Relaxed structures: amorphous SiO2/HfO2 with an oxide layer of 75% Sm and 25% Dy

Each slab has the added oxide between SiO2 below and HfO2 above. Learned potentials melted, quenched and relaxed it. DFT then relaxed only its middle, for up to 12 steps.

A slab (Dy2Hf24O108Si24Sm6), relaxed in r2SCAN:
164
Lattice="10.5 0 0 0 10.5 0 0 0 29" pbc="T T F"
O 2.17 0.05 5.123
O 4.675 0.869 5.148
O 9.89 1.242 5.082
O 7.197 1.579 5.325
O 4.207 8.718 5.484
O 5.341 3.475 5.603
Si 0.76 0.581 5.775
Si 3.661 10.243 5.753
Si 5.706 1.906 5.868
O 4.379 6.017 5.862
O 2.787 3.875 5.964
Si 8.631 1.666 6.075
Si 4.265 4.461 6.317
Si 4.683 7.5 6.475
O 0.191 9.733 6.482
O 0.354 4.46 6.633
O 1.183 1.843 6.701
O 8.65 3.185 6.664
O 6.298 7.531 6.736
Si 1.56 3.396 6.912
O 8.454 5.859 7.039
O 8.646 0.603 7.318
Si 9.352 4.511 7.268
O 3.704 10.429 7.378
O 5.608 1.663 7.485
Si 7.62 7.162 7.623
O 8.622 8.437 7.62
Si 9.533 9.768 7.625
O 3.813 7.754 7.831
O 4.452 4.374 7.941
Si 4.726 0.668 8.408
O 2.054 3.38 8.457
O 9.582 4.357 8.864
Si 3.275 4.274 9.072
O 7.106 7.078 9.147
O 10.164 9.769 9.121
Si 3.178 7.34 9.254
O 1.668 7.953 9.272
O 5.955 0.137 9.393
O 3.711 1.422 9.416
O 2.793 5.772 9.368
O 8.053 2.087 9.551
Si 8.885 3.434 9.998
Si 0.87 9.142 9.998
O 1.973 10.259 10.176
Si 6.839 1.276 10.272
O 3.762 3.758 10.517
O 4.201 7.702 10.467
O 7.752 4.361 10.621
Si 2.902 0.914 10.754
Sm 6.544 8.295 10.883
O 5.927 2.36 11.049
O 10.025 3.096 11.081
O 7.528 0.166 11.247
O 0.33 8.616 11.442
O 1.823 1.867 11.56
Si 4.879 3.455 11.642
O 4 0.424 11.79
O 5.601 4.993 11.808
Si 7.238 5.133 11.909
O 7.909 6.588 11.957
Si 0.311 2.132 12.132
O 9.991 0.699 12.2
Si 8.438 0.397 12.637
Sm 3.807 6.612 12.607
O 1.097 6.382 12.696
Si 1.036 7.991 12.765
O 5.656 7.886 12.982
O 4.238 3.204 13.063
O 2.525 8.519 13.091
O 7.745 4.416 13.281
O 8.074 9.493 13.332
O 7.958 1.713 13.391
Dy 9.547 5.852 13.516
O 0.384 2.877 13.559
Sm 3.333 0.08 13.832
O 0.081 8.305 14.082
Hf 6.745 8.564 14.575
O 3.993 6.028 14.744
O 8.239 7.087 14.74
O 1.106 0.179 14.763
Hf 7.835 3.044 14.875
O 4.752 9.37 15.127
O 6.114 2.306 15.349
Sm 4.294 3.772 15.262
Si 0.49 9.31 15.312
O 9.307 4.661 15.413
O 3.329 1.548 15.558
Dy 0.856 2.299 15.595
O 7.185 10.236 15.758
O 9.051 1.688 15.998
O 6.817 4.589 16.315
Sm 3.745 7.539 16.284
O 1.545 8.51 16.278
O 9.741 9.618 16.337
O 2.275 3.78 16.399
Hf 8.204 6.061 16.432
Si 8.516 0.22 16.514
O 6.57 7.57 16.497
Sm 5.12 0.757 16.703
O 4.689 3.137 17.574
O 9.76 6.755 17.705
O 4.818 9.149 17.879
O 0.606 2.403 18.024
O 4.855 6.093 17.968
O 8.07 0.225 18.067
Hf 2.645 2.896 18.157
Hf 6.19 4.192 18.302
O 2.394 6.838 18.287
Hf 0.942 8.076 18.267
O 7.422 5.934 18.543
Hf 6.126 7.661 18.474
O 3.465 1.067 18.566
O 7.798 3.071 18.666
O 2.034 9.385 19.178
Hf 9.598 2.712 19.317
O 2.552 4.292 19.494
Hf 3.882 9.907 19.531
Hf 3.64 5.887 19.641
Hf 9.097 6.37 19.619
O 7.707 8.312 19.59
O 5.843 0.452 19.967
O 10.015 4.587 19.995
O 10.43 7.797 20.044
Hf 7.801 10.281 19.98
O 9.608 0.897 20.114
O 5.254 4.639 20.064
O 4.81 7.864 20.081
O 3.798 2.695 21.722
O 9.049 2.689 21.718
O 3.791 6.204 21.726
O 9.043 6.199 21.718
O 3.789 9.702 21.723
O 9.039 9.699 21.716
O 1.076 2.696 21.91
O 6.325 2.697 21.91
O 1.069 6.198 21.917
O 6.317 6.199 21.919
O 1.067 9.7 21.917
O 6.317 9.698 21.918
Hf 5.204 0.949 22.205
Hf 10.454 0.948 22.202
Hf 5.209 4.446 22.206
Hf 10.46 4.444 22.201
Hf 10.454 7.949 22.203
Hf 5.202 7.95 22.211
Hf 2.542 2.696 23.304
Hf 7.793 2.693 23.301
Hf 2.54 6.199 23.308
Hf 7.792 6.196 23.303
Hf 2.538 9.7 23.307
Hf 7.79 9.697 23.303
O 3.833 0.949 23.679
O 6.642 0.95 23.731
O 9.083 0.943 23.676
O 1.39 0.952 23.732
O 1.396 4.446 23.73
O 3.836 4.447 23.675
O 6.648 4.445 23.731
O 9.087 4.443 23.669
O 1.39 7.949 23.73
O 6.643 7.948 23.733
O 9.083 7.949 23.673
O 3.831 7.954 23.683

A slab (Dy2Hf24O108Si24Sm6), relaxed in r2SCAN:
164
Lattice="10.5 0 0 0 10.5 0 0 0 29" pbc="T T F"
O 2.688 8.373 5.026
O 8.114 7.74 5.123
O 5.634 8.903 5.066
O 0.233 7.231 5.348
O 8.917 5.226 5.358
O 9.83 2.774 5.571
O 2.514 5.866 5.696
Si 4.132 8.754 5.728
O 1.936 1.716 5.846
O 7.098 3.295 5.775
Si 9.237 6.753 5.786
Si 1.753 7.309 5.874
Si 7.04 8.724 5.87
O 4.581 2.198 6.036
O 4.945 4.82 6.017
Si 8.638 3.799 6.072
O 7.721 10.191 6.089
O 3.812 10.216 6.336
O 10.269 0.332 6.442
Si 0.407 1.832 6.398
Si 5.612 3.394 6.44
Si 3.354 1.25 6.547
Si 3.883 5.871 6.591
O 4.424 7.41 6.616
Si 8.854 0.055 7.202
O 9.16 6.843 7.409
O 6.888 8.104 7.392
O 1.863 7.658 7.493
O 8.757 3.938 7.698
O 0.353 2.418 7.936
O 5.71 3.415 8.044
O 3.043 1.366 8.116
O 8.46 1.379 8.052
O 3.432 5.638 8.146
O 9.001 9.326 8.246
Si 8.254 7.881 8.264
Si 9.342 2.672 8.53
Si 2.546 6.866 8.771
O 1.265 6.191 9.545
Si 3.62 1.042 9.606
Si 5.387 3.379 9.633
O 4.206 10.013 9.642
O 8.184 7.432 9.784
O 4.977 1.853 9.936
O 3.418 7.63 9.884
O 9.387 2.692 10.122
O 4.056 4.221 10.166
O 6.654 3.838 10.46
O 2.471 1.288 10.688
Si 4.093 8.842 10.709
Si 0.848 5.874 11.081
Si 8.766 7.641 11.287
O 5.54 8.418 11.396
O 0.019 4.568 11.519
O 10.274 7.065 11.469
Sm 0.69 2.301 11.557
Si 3.781 4.918 11.586
Sm 8.282 3.866 11.811
O 2.333 5.649 11.783
O 4.952 5.985 11.814
O 8.637 9.078 11.941
O 7.601 6.626 11.994
O 3.169 9.286 11.971
Si 6.014 7.091 12.178
O 1.012 0.275 12.737
O 3.977 3.796 12.737
Si 2.562 10.44 12.914
O 9.399 2.151 13.081
O 3.542 1.206 13.271
O 6.771 4.393 13.565
Sm 9.446 10.249 13.575
Si 3.244 2.78 13.746
O 1.66 3.048 13.663
O 6.039 7.094 13.851
O 0.559 8.205 14.049
Si 6.886 5.76 14.41
O 2.707 9.771 14.467
O 3.031 7.177 14.848
Si 1.94 8.366 14.836
O 4.055 2.788 15.143
O 8.303 6.099 15.065
O 6.282 1.184 15.209
Sm 10.393 3.377 15.186
Hf 6.281 3.113 15.293
O 8.681 9.164 15.434
O 8.158 3.343 15.674
O 5.858 5.424 15.678
Dy 4.327 0.526 15.759
Dy 9.881 7.391 15.755
O 5.162 8.987 15.799
Hf 4.68 7.145 15.962
O 0.747 5.377 16.296
O 1.421 8.539 16.39
O 1.022 2.054 16.51
Sm 7.126 9.201 17.07
O 5.939 3.359 17.377
Sm 7.361 5.363 17.634
O 5.94 7.201 17.63
O 5.607 0.491 17.726
O 3.417 7.091 17.711
O 8.758 7.312 17.723
Hf 1.967 5.406 17.846
O 2.935 0.177 17.933
O 8.356 0.413 17.937
O 3.246 3.729 17.881
O 8.496 3.455 18.129
Hf 1.891 2.134 18.232
Hf 7.057 1.95 18.301
Hf 2.017 8.755 18.299
O 0.913 4.026 18.8
O 1.009 6.909 18.815
O 0.288 9.277 19.019
O 0.326 1.678 19.401
O 5.824 5.334 19.43
Hf 4.78 7.147 19.437
Hf 4.53 0.182 19.459
Hf 4.527 3.761 19.492
Hf 9.656 7.353 19.494
O 5.619 8.991 19.531
Hf 9.471 0.175 19.553
Hf 9.703 3.526 19.611
O 5.692 2.013 19.773
O 3.285 5.462 19.935
O 8.84 5.482 19.873
O 3.172 1.971 19.966
O 3.164 8.876 19.953
O 8.467 8.921 20.049
O 8.345 1.908 20.075
O 4.384 3.698 21.649
O 4.39 7.19 21.649
O 9.639 7.193 21.649
O 4.389 0.188 21.652
O 9.638 0.19 21.651
O 9.635 3.69 21.652
O 1.862 0.192 21.847
O 7.112 0.19 21.843
O 1.859 3.691 21.847
O 7.109 3.691 21.846
O 1.865 7.193 21.841
O 7.114 7.193 21.849
Hf 2.975 1.942 22.136
Hf 8.226 1.942 22.135
Hf 2.978 5.442 22.133
Hf 8.226 5.442 22.135
Hf 2.981 8.943 22.135
Hf 8.231 8.942 22.136
Hf 0.393 0.189 23.235
Hf 5.646 0.19 23.233
Hf 0.389 3.69 23.235
Hf 5.638 3.692 23.233
Hf 0.396 7.191 23.231
Hf 5.643 7.191 23.235
O 4.349 1.947 23.604
O 9.598 1.942 23.608
O 4.346 5.444 23.61
O 9.599 5.444 23.606
O 4.354 8.941 23.609
O 9.605 8.943 23.609
O 1.539 1.94 23.662
O 6.789 1.94 23.658
O 1.539 5.442 23.657
O 6.788 5.44 23.66
O 1.546 8.94 23.658
O 6.795 8.943 23.661

A slab (Dy2Hf24O108Si24Sm6), relaxed in r2SCAN:
164
Lattice="10.5 0 0 0 10.5 0 0 0 29" pbc="T T F"
O 8.064 9.692 5.066
O 6.904 7.275 5.307
O 8.141 2.042 5.507
O 1.685 6.778 5.577
O 9.667 7.594 5.582
O 1.143 9.414 5.571
O 4.306 6.373 5.704
Si 8.178 8.204 5.771
O 1.596 1.596 5.885
O 2.412 4.269 5.945
Si 8.206 0.493 6.061
Si 0.683 7.931 6.105
Si 2.838 5.842 6.231
O 10.346 3.455 6.26
Si 5.647 7.048 6.36
Si 0.858 0.258 6.453
Si 1.409 3.101 6.518
O 9.749 0.4 6.575
Si 8.802 3.103 6.584
O 8.108 4.556 6.759
O 5.395 8.51 7.089
O 6.993 0.261 7.156
O 7.948 8.412 7.392
O 6.148 6.028 7.508
O 0.767 7.976 7.735
O 2.857 6.079 7.825
Si 6.639 9.309 7.824
O 8.52 2.298 7.98
O 1.36 10.481 7.976
O 1.627 2.932 8.105
Si 7.375 5.182 8.076
Si 0.899 9.18 8.826
O 6.852 3.969 9.01
O 8.15 6.037 9.229
Si 8.306 3.089 9.377
Si 2.564 6.237 9.371
O 6.481 9.199 9.393
Si 1.024 3.589 9.522
O 9.899 8.998 9.463
O 9.896 3.578 9.591
O 1.426 5.166 9.699
O 2.023 7.752 9.725
O 3.854 6.277 10.335
O 4.094 9.361 10.273
O 1.553 9.962 10.255
O 7.964 2.317 10.708
Si 2.655 8.921 10.706
Si 5.63 9.605 10.704
O 5.9 0.701 10.893
O 1.78 2.97 10.857
Si 7.823 6.13 10.859
Si 9.186 8.941 10.891
O 8.37 10.295 11.068
O 8.293 7.647 11.179
O 6.228 5.893 11.28
Si 7.407 1.006 11.432
O 8.656 5.086 11.729
Si 4.662 5.742 11.652
O 4.052 4.219 11.793
O 5.925 8.798 12.026
O 10.284 8.95 12.097
Si 2.548 3.636 12.153
O 2.451 8.52 12.298
Si 1.103 9.332 12.86
O 1.647 0.332 13.011
O 7.384 1.258 12.995
O 1.596 4.676 12.955
O 4.245 6.458 13.074
O 3.04 2.521 13.262
Dy 9.66 4.516 13.514
O 4.336 0.319 13.756
Si 2.883 1.016 13.821
Sm 4.883 8.579 13.905
Sm 6.06 2.213 14.238
O 10.344 6.414 14.425
O 0.832 8.766 14.37
O 10.406 2.692 14.494
Sm 2.392 6.194 14.602
O 7.765 3.604 14.662
O 8.67 8.672 14.977
Si 10.047 7.863 15.056
O 2.489 1.073 15.385
O 3.283 8.016 15.716
O 7.291 1.072 15.753
O 6.028 8.608 15.8
Hf 8.977 2.498 15.869
O 3.094 4.69 16.048
Sm 1.582 2.989 16.222
Hf 7.547 9.71 16.324
Sm 1.668 9.701 16.404
O 10.044 4.146 16.524
O 10.203 0.885 16.561
O 0.069 7.962 16.58
Dy 4.697 8.118 17.611
O 3.246 2.367 18.007
Sm 4.614 4.339 17.97
O 8.633 9.531 18.042
O 3.346 9.932 17.989
O 5.9 2.496 18.145
O 8.629 2.596 18.066
O 5.787 6.263 18.102
O 6.065 9.917 18.06
O 8.634 6.202 18.217
O 0.689 6.1 18.347
O 0.674 2.676 18.361
Hf 9.825 4.479 18.528
O 0.693 9.67 18.452
Hf 4.614 0.942 18.634
Hf 9.906 0.924 18.608
Hf 9.896 7.791 18.585
O 3.083 7.742 19.32
O 3.076 4.508 19.552
Hf 7.218 2.678 19.719
Hf 7.093 6.183 19.684
Hf 2.065 2.657 19.796
Hf 2.158 9.579 19.807
Hf 7.233 9.582 19.801
O 8.366 0.864 19.926
O 8.335 4.38 19.909
Hf 1.965 6.146 19.853
O 8.42 7.929 20.006
O 3.209 0.878 20.113
O 0.677 0.952 20.241
O 5.868 4.389 20.153
O 5.897 7.991 20.192
O 5.857 0.899 20.253
O 0.617 4.375 20.267
O 0.671 7.901 20.265
O 1.788 2.664 21.887
O 7.043 2.66 21.895
O 1.792 6.159 21.887
O 7.043 6.154 21.892
O 1.788 9.657 21.887
O 7.037 9.663 21.894
O 4.513 2.66 22.081
O 9.764 2.664 22.091
O 4.516 6.16 22.089
O 9.764 6.163 22.084
O 4.511 9.662 22.089
O 9.757 9.66 22.079
Hf 0.373 0.91 22.367
Hf 5.628 0.912 22.378
Hf 0.378 4.414 22.372
Hf 5.63 4.409 22.375
Hf 0.377 7.913 22.369
Hf 5.626 7.911 22.375
Hf 3.04 2.659 23.471
Hf 8.291 2.661 23.482
Hf 3.04 6.159 23.475
Hf 8.293 6.16 23.477
Hf 3.037 9.66 23.474
Hf 8.291 9.659 23.476
O 1.741 0.91 23.84
O 1.742 4.415 23.85
O 1.744 7.912 23.844
O 6.997 7.91 23.846
O 4.182 0.914 23.899
O 6.994 0.914 23.855
O 9.436 0.906 23.895
O 4.184 4.406 23.894
O 6.994 4.41 23.853
O 9.438 4.415 23.9
O 4.185 7.909 23.9
O 9.439 7.912 23.897

A slab (Dy2Hf24O108Si24Sm6), relaxed in r2SCAN:
164
Lattice="10.5 0 0 0 10.5 0 0 0 29" pbc="T T F"
O 3.106 8.949 5.083
O 0.48 10.253 5.112
O 5.95 8.423 5.235
O 4.925 0.256 5.564
O 8.492 9.428 5.671
O 8.967 1.576 5.813
Si 4.584 9.181 5.761
Si 1.683 9.349 5.806
O 7.892 6.78 5.91
Si 9.61 0.079 5.991
Si 7.364 8.308 6.079
O 0.907 7.991 6.2
O 6.48 2.259 6.327
O 8.209 4.13 6.503
O 10.202 5.732 6.622
Si 8.014 2.541 6.735
Si 5.309 1.259 6.768
Si 8.597 5.654 6.853
O 3.987 2.076 7.136
O 2.145 10.183 7.118
Si 0.682 6.831 7.278
O 4.511 8.769 7.355
O 10.131 0.107 7.548
O 2.105 6.207 7.65
O 7.072 8.589 7.662
O 5.833 0.377 8.031
Si 1.116 0.447 8.111
O 1.533 2.036 8.096
O 8.243 2.182 8.307
Si 3.064 2.583 8.335
Si 5.747 9.278 8.301
O 3.358 4.165 8.402
O 8.265 6.064 8.403
O 0.012 7.313 8.683
Si 2.675 5.5 8.97
O 10.105 3.756 9.531
O 3.962 6.38 9.462
Si 9.121 6.947 9.46
O 1.186 10.248 9.57
Si 8.97 2.592 9.704
O 5.277 8.831 9.736
O 3.515 1.872 9.792
O 1.617 5.258 10.146
O 8.233 8.121 10.161
O 9.783 1.328 10.283
Si 4.556 7.533 10.412
Si 0.164 4.776 10.671
O 9.553 5.997 10.712
O 7.913 3.13 10.79
Si 0.47 0.415 10.857
O 5.97 6.98 11.14
Si 3.334 1.54 11.398
O 3.495 7.962 11.473
Si 7.235 8.07 11.455
O 1.691 1.193 11.616
O 6.615 9.471 11.938
O 10.314 9.962 11.968
O 4.296 0.338 12.052
O 0.169 4.306 12.197
O 3.375 2.803 12.37
Si 7.681 3.205 12.414
O 6.082 3.434 12.618
O 0.639 6.977 12.63
O 7.926 7.277 12.669
Si 5.441 9.987 12.978
O 8.154 4.648 13.076
Sm 6.015 5.654 13.099
O 8.388 2.012 13.165
Hf 9.543 6.166 13.196
Sm 2.576 7.471 13.352
Sm 1.386 2.887 13.59
Si 0.022 10.042 13.578
O 3.801 5.24 13.657
O 4.932 8.62 13.816
O 1.416 9.307 13.966
O 6.01 0.485 14.093
O 9.144 9.443 14.248
O 0.172 0.998 14.304
Sm 4.89 2.443 14.323
O 2.85 1.799 14.874
O 1.633 4.704 15.119
O 9.402 6.916 15.068
Dy 8.318 1.464 15.204
Si 3.202 5.16 15.192
O 6.272 6.185 15.263
O 3.46 6.744 15.616
Si 9.178 8.445 15.574
O 6.643 2.74 15.71
Sm 2.054 0.065 15.764
Hf 5.171 7.822 15.79
O 9.328 3.165 16.081
O 4.075 4.101 16.056
O 7.756 8.692 16.36
O 10.476 9.067 16.384
O 3.78 9.263 16.415
Dy 7.292 4.573 16.591
Sm 0.315 4.101 17.42
O 2.18 2.748 17.83
O 5.543 7.862 17.787
O 8.913 5.341 17.892
O 2.286 5.415 17.943
O 2.004 0.1 18.049
O 8.936 0.173 18.03
Hf 3.76 4.057 18.12
O 5.607 5.006 18.052
O 5.626 10.382 18.227
Hf 7.341 9.155 18.39
Hf 0.205 9.404 18.383
Hf 3.786 9.193 18.48
O 1.772 8.163 18.667
O 9.333 8.107 18.802
O 7.267 2.384 19.194
O 0.11 2.533 19.286
O 4.064 2.471 19.4
Hf 2.024 1.538 19.456
Hf 5.607 6.38 19.546
Hf 8.966 1.434 19.617
Hf 8.881 6.305 19.605
Hf 2.178 6.47 19.628
Hf 5.678 1.294 19.653
O 7.165 7.663 19.701
O 3.954 7.649 19.76
O 3.793 5.135 20.039
O 0.317 5.586 20.008
O 3.722 0.019 20.053
O 0.29 0.062 20.074
O 7.367 10.433 20.124
O 7.263 5.211 20.173
O 2.047 1.182 21.73
O 5.548 1.181 21.733
O 9.048 1.182 21.733
O 2.049 6.434 21.739
O 5.548 6.429 21.736
O 9.051 6.434 21.735
O 2.051 3.906 21.928
O 5.55 3.903 21.93
O 9.051 3.906 21.933
O 2.051 9.154 21.931
O 5.551 9.153 21.927
O 9.049 9.154 21.93
Hf 0.301 5.021 22.22
Hf 3.801 5.02 22.218
Hf 7.301 5.018 22.218
Hf 0.299 10.269 22.214
Hf 3.802 10.267 22.213
Hf 7.301 10.269 22.216
Hf 2.05 2.431 23.315
Hf 5.55 2.431 23.319
Hf 9.05 2.431 23.319
Hf 2.049 7.683 23.323
Hf 5.55 7.682 23.32
Hf 9.049 7.682 23.32
O 0.3 1.136 23.686
O 3.8 1.135 23.684
O 7.301 1.135 23.69
O 0.303 3.576 23.743
O 3.8 3.577 23.743
O 7.299 3.576 23.745
O 0.299 6.387 23.694
O 3.802 6.386 23.692
O 7.3 6.386 23.689
O 0.299 8.83 23.743
O 3.801 8.828 23.744
O 7.298 8.827 23.744

A slab (Dy2Hf24O108Si24Sm6), relaxed in r2SCAN:
164
Lattice="10.5 0 0 0 10.5 0 0 0 29" pbc="T T F"
O 5.563 3.87 5.041
O 8.309 4.967 5.055
O 2.836 3.386 5.276
O 0.028 6.51 5.315
O 0.514 9.245 5.431
O 0.252 3.848 5.539
O 1.137 1.319 5.733
Si 7.028 4.199 5.743
Si 9.777 5.136 5.777
O 6.629 0.207 5.936
Si 4.324 3.213 5.917
O 9.182 0.542 5.955
O 4.456 1.588 6.046
O 7.637 2.713 5.951
Si 1.472 2.885 6.012
Si 0.607 7.782 6.145
O 4.326 9.26 6.095
Si 0.201 0.11 6.266
Si 5.103 0.162 6.487
Si 7.81 1.194 6.451
O 2.194 7.564 6.463
O 6.644 5.121 7.038
Si 3.623 8.075 7.034
O 4.559 6.758 7.247
O 4.365 4.037 7.34
O 9.522 5.233 7.364
O 10.154 7.907 7.468
O 1.792 2.909 7.603
Si 5.218 5.362 7.806
O 0.399 10.289 7.887
O 5.194 0.178 8.095
O 7.838 1.337 8.053
O 3.38 8.829 8.459
Si 10.381 8.952 8.7
Si 9.661 4.848 8.906
O 10.189 1.896 9.139
Si 1.088 2.741 9.072
O 8.453 3.797 9.107
Si 8.576 2.169 9.244
Si 4.482 9.753 9.211
O 0.603 4.262 9.378
O 5.476 5.38 9.371
O 9.08 9.34 9.645
O 9.622 6.192 9.799
O 0.878 8.274 9.803
O 5.519 8.731 9.892
O 2.133 2.169 10.142
O 3.694 0.068 10.338
O 7.874 1.841 10.659
Si 0.114 7.104 10.683
Si 5.681 5.291 10.968
Si 2.939 1.222 11.207
Si 8.78 9.176 11.262
Si 5.859 8.313 11.43
O 6.614 4.087 11.46
O 4.15 5.134 11.521
O 6.251 6.727 11.473
O 1.265 6.559 11.633
O 9.509 7.765 11.685
O 7.249 9.119 11.73
Si 7.777 2.963 11.9
O 9.23 3.651 11.994
O 3.921 2.064 12.147
O 1.946 0.4 12.204
O 9.583 10.23 12.203
Sm 2.44 8.55 12.34
O 4.651 8.685 12.41
O 2.045 4.088 12.883
Si 3.364 4.964 12.902
Sm 10.404 5.13 13.031
O 7.237 2.25 13.234
O 3.163 6.435 13.699
Si 10.035 9.771 13.715
Sm 1.455 2.107 13.937
Dy 5.137 2.185 13.893
O 0.873 8.879 13.891
O 4.492 4.523 14.1
O 8.598 5.801 14.181
O 8.812 8.981 14.459
O 10.244 0.61 14.645
O 5.579 7.032 14.664
O 5.795 0.378 14.793
O 0.083 3.782 14.822
Si 4.317 6.022 14.897
Hf 7.574 7.314 15.006
O 3.233 1.72 15.136
Sm 7.889 0.672 15.519
Dy 4.905 9.171 15.798
Hf 9.066 4.662 15.91
O 8.359 2.813 16.101
O 2.861 8.359 16.188
O 10.435 6.434 16.28
O 3.87 5.884 16.396
O 6.994 8.748 16.37
Sm 0.558 9.026 16.458
O 7.572 6.138 16.569
Hf 3.382 1.671 17.188
O 4.67 -0.001 17.397
O 1.604 0.34 17.445
Sm 10.341 2.096 17.45
O 9.002 0.234 17.476
O 2.005 3.103 17.476
O 4.928 2.851 17.608
O 9.761 4.41 17.806
Hf 3.143 7.209 17.809
O 9.25 8.174 17.793
Hf 10.431 6.495 18.227
Hf 7.399 7.654 18.177
O 5.046 7.962 18.189
O 1.335 8.089 18.315
O 1.88 5.688 18.51
O 8.442 6.198 19.107
O 8.849 2.227 19.188
Hf 5.044 9.946 19.294
O 3.674 1.186 19.352
Hf 1.801 3.825 19.363
Hf 8.479 0.291 19.479
O 6.437 1.018 19.475
O 0.994 1.903 19.496
Hf 5.216 2.668 19.531
Hf 1.652 0.04 19.584
Hf 8.637 4.228 19.614
O 7.063 9.097 19.68
O 3.293 9.228 20.021
O 10.299 9.842 19.988
O 3.595 3.833 20.105
O 6.737 3.889 20.085
O 0.012 4.337 20.196
O 1.646 0.109 21.734
O 5.151 0.106 21.733
O 8.65 0.11 21.734
O 1.655 5.359 21.747
O 5.154 5.358 21.747
O 8.657 5.364 21.753
O 1.65 2.832 21.938
O 5.153 2.831 21.935
O 8.653 2.836 21.942
O 1.655 8.079 21.93
O 5.153 8.077 21.931
O 8.654 8.082 21.939
Hf 3.403 3.947 22.227
Hf 6.903 3.95 22.232
Hf 10.403 3.95 22.235
Hf 3.404 9.196 22.213
Hf 6.902 9.195 22.217
Hf 10.405 9.197 22.215
Hf 1.65 1.357 23.322
Hf 5.151 1.357 23.32
Hf 8.65 1.357 23.323
Hf 1.656 6.613 23.329
Hf 5.154 6.611 23.33
Hf 8.656 6.614 23.335
O 3.401 0.064 23.685
O 6.9 0.063 23.69
O 10.398 0.062 23.69
O 3.406 5.316 23.702
O 6.904 5.316 23.707
O 10.411 5.317 23.71
O 3.404 7.761 23.75
O 10.408 7.76 23.749
O 3.401 2.505 23.751
O 6.9 2.505 23.754
O 10.401 2.504 23.756
O 6.902 7.759 23.751

A slab (Dy2Hf24O108Si24Sm6), relaxed in r2SCAN:
164
Lattice="10.5 0 0 0 10.5 0 0 0 29" pbc="T T F"
O 8.124 0.929 5.163
O 7.974 6.078 5.307
O 0.269 1.223 5.435
O 9.106 3.44 5.363
O 7.489 8.835 5.38
O 5.513 0.102 5.476
Si 9.298 1.867 5.801
Si 7.098 10.354 5.825
O 2.879 0.58 5.975
O 4.642 2.486 6.068
Si 8.251 4.642 6.085
O 5.643 7.14 6.1
Si 7.268 7.373 6.06
O 1.047 9.253 6.24
O 6.774 4.021 6.285
O 4.247 4.987 6.322
Si 1.318 0.357 6.355
Si 4.408 0.924 6.359
O 2.831 7.26 6.419
Si 4.265 6.544 6.742
Si 5.257 3.793 6.754
Si 1.547 7.996 7.146
O 7.22 0.104 7.436
O 9.171 1.807 7.421
O 0.276 7.023 7.428
O 9.016 5.047 7.475
O 8.074 7.434 7.494
O 4.71 0.629 7.949
O 1.049 0.831 7.892
Si 9.333 6.546 8.049
O 5.75 8.758 8.253
O 5.366 3.629 8.367
O 4.401 6.579 8.364
Si 6.03 10.327 8.49
Si 10.263 1.562 8.573
O 2.059 8.61 8.553
O 2.837 3.448 8.927
O 0.227 2.985 9.184
Si 4.985 7.734 9.361
O 9.578 0.567 9.598
Si 4.333 3.373 9.59
O 9.476 6.663 9.615
O 6.846 0.064 9.872
Si 1.534 3.503 9.986
Si 2.195 8.884 10.092
O 3.722 8.336 10.265
O 4.666 1.984 10.411
Si 8.376 0.029 10.518
O 5.92 7.23 10.61
O 2.121 10.385 10.599
O 1.466 4.94 10.662
O 8.864 8.955 10.746
O 4.451 4.51 10.809
Si 9.821 7.67 10.807
O 1.009 7.986 10.879
O 1.732 2.408 11.191
Si 1.952 0.955 11.828
O 8.383 0.809 11.885
Si 4.882 1.511 11.973
O 9.485 6.731 12.072
Dy 2.322 6.173 12.157
Si 5.715 7.14 12.262
O 5.707 0.227 12.372
Si 4.874 4.386 12.393
O 3.408 1.043 12.594
O 5.406 2.893 12.721
O 6.04 5.526 12.7
O 4.153 7.421 12.677
O 0.895 0.394 12.864
O 6.567 8.156 13.157
O 3.607 4.75 13.332
Si 9.911 7.151 13.575
O 9.792 8.751 13.627
Sm 7.718 10.136 13.565
O 0.956 6.624 13.764
Sm 4.454 9.472 13.963
O 9.088 6.395 14.729
Hf 0.534 10.076 14.658
O 2.446 9.561 14.989
O 6.036 0.15 15.065
O 7.537 2.535 15.174
Sm 7.406 4.918 15.217
O 9.121 0.021 15.384
O 0.845 1.421 15.503
Sm 3.866 4.839 15.805
O 4.048 2.237 15.852
Sm 0.571 5.793 16
O 5.754 6.403 15.989
Hf 6.051 1.721 16.208
O 1.834 3.905 16.214
O 4.596 8.684 16.188
O 2.654 6.699 16.294
Dy 9.383 1.993 16.414
O 0.495 8.543 16.358
O 9.157 4.276 16.476
O 5.892 3.869 16.605
Hf 2.308 2.014 16.704
Hf 2.539 8.622 16.842
Si 5.603 7.693 16.973
Sm 9.029 9.34 17.37
O 3.168 0.041 17.648
O 7.516 0.958 17.562
O 7.054 8.187 17.581
O 0.036 0.404 17.852
O 7.278 5.598 18.14
O 10.422 5.979 18.112
O 3.866 4.904 18.217
Hf 9.035 4.504 18.504
O 4.901 7.513 18.464
O 5.196 2.183 18.619
O 10.076 2.865 18.55
Hf 5.72 4.166 18.569
O 2.221 2.24 18.75
O 2.076 7.851 18.869
O 7.477 3.269 19.303
Hf 3.619 0.876 19.38
O 9.057 8.1 19.381
Hf 0.331 1.307 19.528
Hf 7.087 1.317 19.546
Hf 3.559 6.387 19.501
Hf 7.327 7.028 19.515
Hf 0.365 7.065 19.672
O 8.895 0.504 20.05
O 5.476 0.143 20.095
O 5.497 5.593 20.125
O 1.9 0.119 20.166
O 1.793 5.623 20.157
O 8.89 5.698 20.162
O 0.162 1.519 21.74
O 3.661 1.526 21.736
O 7.162 1.526 21.738
O 0.165 6.769 21.743
O 3.662 6.777 21.741
O 7.161 6.778 21.744
O 0.164 4.243 21.934
O 3.663 4.251 21.937
O 7.166 4.252 21.931
O 0.162 9.493 21.925
O 3.663 9.499 21.939
O 7.161 9.5 21.937
Hf 1.911 0.113 22.218
Hf 5.412 0.116 22.224
Hf 8.913 0.115 22.219
Hf 1.912 5.364 22.226
Hf 5.414 5.368 22.222
Hf 8.916 5.366 22.225
Hf 0.162 2.775 23.325
Hf 3.661 2.778 23.322
Hf 7.163 2.782 23.321
Hf 0.163 8.03 23.323
Hf 3.662 8.028 23.327
Hf 7.162 8.031 23.328
O 1.911 1.483 23.69
O 5.409 1.488 23.693
O 8.911 1.485 23.692
O 5.415 3.928 23.746
O 1.915 6.736 23.697
O 5.41 6.737 23.696
O 8.913 6.737 23.696
O 1.907 9.178 23.749
O 8.916 9.18 23.748
O 1.91 3.925 23.754
O 8.913 3.927 23.751
O 5.413 9.179 23.755
